Relaxed crystal structures

ScCrO3 (Pnma), relaxed in r2SCAN+rVV10:
{"group": "Pnma", "cell": {"a": 5.352, "b": 7.357, "c": 5.003}, "sites": [["Sc", "4c", 0.0736, 0.25, 0.9748], ["Cr", "4b", 0, 0, 0.5], ["O", "4c", 0.4408, 0.25, 0.1384], ["O", "8d", 0.3092, 0.0691, 0.6837]]}

CrVO3 (R-3), relaxed in r2SCAN+rVV10:
{"group": "R-3", "cell": {"a": 4.936, "c": 13.845}, "sites": [["Cr", "6c", 0, 0, 0.3458], ["V", "6c", 0, 0, 0.1515], ["O", "18f", 0.3093, 0.0002, 0.2512]]}

MnCrO3 (P-1), relaxed in r2SCAN+rVV10:
{"group": "P-1", "cell": {"a": 4.849, "b": 4.984, "c": 5.255, "alpha": 63.55, "beta": 89.17, "gamma": 62.78}, "sites": [["Mn", "2i", 0.1421, 0.2161, 0.4437], ["Cr", "2i", 0.3466, 0.8077, 0.0353], ["O", "2i", 0.0535, 0.0011, 0.2541], ["O", "2i", 0.2693, 0.2848, 0.7512], ["O", "2i", 0.4162, 0.3388, 0.23]]}

CrVO3 (R3c), relaxed in r2SCAN+rVV10:
{"group": "R3c", "cell": {"a": 4.947, "c": 13.765}, "sites": [["Cr", "6a", 0, 0, 0.3465], ["V", "6a", 0, 0, 0.1502], ["O", "18b", 0.3094, 0.003, 0.2501]]}

CrTiO3 (R3c), relaxed in r2SCAN+rVV10:
{"group": "R3c", "cell": {"a": 5.009, "c": 13.668}, "sites": [["Cr", "6a", 0, 0, 0.346], ["Ti", "6a", 0, 0, 0.1542], ["O", "18b", 0.3138, 0.0036, 0.2529]]}

KCrF3 (Pnma), relaxed in r2SCAN+rVV10:
{"group": "Pnma", "cell": {"a": 5.949, "b": 7.896, "c": 6.056}, "sites": [["K", "4c", -0.0056, 0.25, 1.0011], ["Cr", "4b", 0, 0, 0.5], ["F", "4c", 0.5044, 0.25, 0.0537], ["F", "8d", 0.2629, 0.0263, 0.7772]]}

NiCrO3 (R-3), relaxed in r2SCAN+rVV10:
{"group": "R-3", "cell": {"a": 4.877, "c": 13.553}, "sites": [["Ni", "6c", 0, 0, 0.3538], ["Cr", "6c", 0, 0, 0.152], ["O", "18f", 0.3182, 0.0137, 0.2458]]}

KCrH3 (Pm-3m), relaxed in r2SCAN:
{"group": "Pm-3m", "cell": {"a": 3.887}, "sites": [["K", "1a", 0, 0, 0], ["Cr", "1b", 0.5, 0.5, 0.5], ["H", "3c", 0, 0.5, 0.5]]}

CsCrH3 (P3121), relaxed in r2SCAN:
{"group": "P3_121", "cell": {"a": 6.083, "c": 7.449}, "sites": [["Cr", "3a", 0.2941, 0, "1/3"], ["Cs", "3b", 0.3523, 0, "5/6"], ["H", "3b", 0.8582, 0, "5/6"], ["H", "6c", 0.1217, 0.5683, 0.533]]}

InCrF3 (P3121), relaxed in r2SCAN+rVV10:
{"group": "P3_121", "cell": {"a": 5.976, "c": 7.225}, "sites": [["Cr", "3a", 0.313, 0, "1/3"], ["In", "3b", 0.3591, 0, "5/6"], ["F", "3b", 0.8434, 0, "5/6"], ["F", "6c", 0.1477, 0.6165, 0.5032]]}

CrRhO3 (R3c), relaxed in r2SCAN+rVV10:
{"group": "R3c", "cell": {"a": 5.03, "c": 13.759}, "sites": [["Cr", "6a", 0, 0, 0.348], ["Rh", "6a", 0, 0, 0.1527], ["O", "18b", 0.3126, 0.0156, 0.2505]]}

CoCrO3 (R3c), relaxed in r2SCAN+rVV10:
{"group": "R3c", "cell": {"a": 4.851, "c": 13.218}, "sites": [["Cr", "6a", 0, 0, 0.349], ["Co", "6a", 0, 0, 0.1529], ["O", "18b", 0.2993, -0.0099, 0.2492]]}
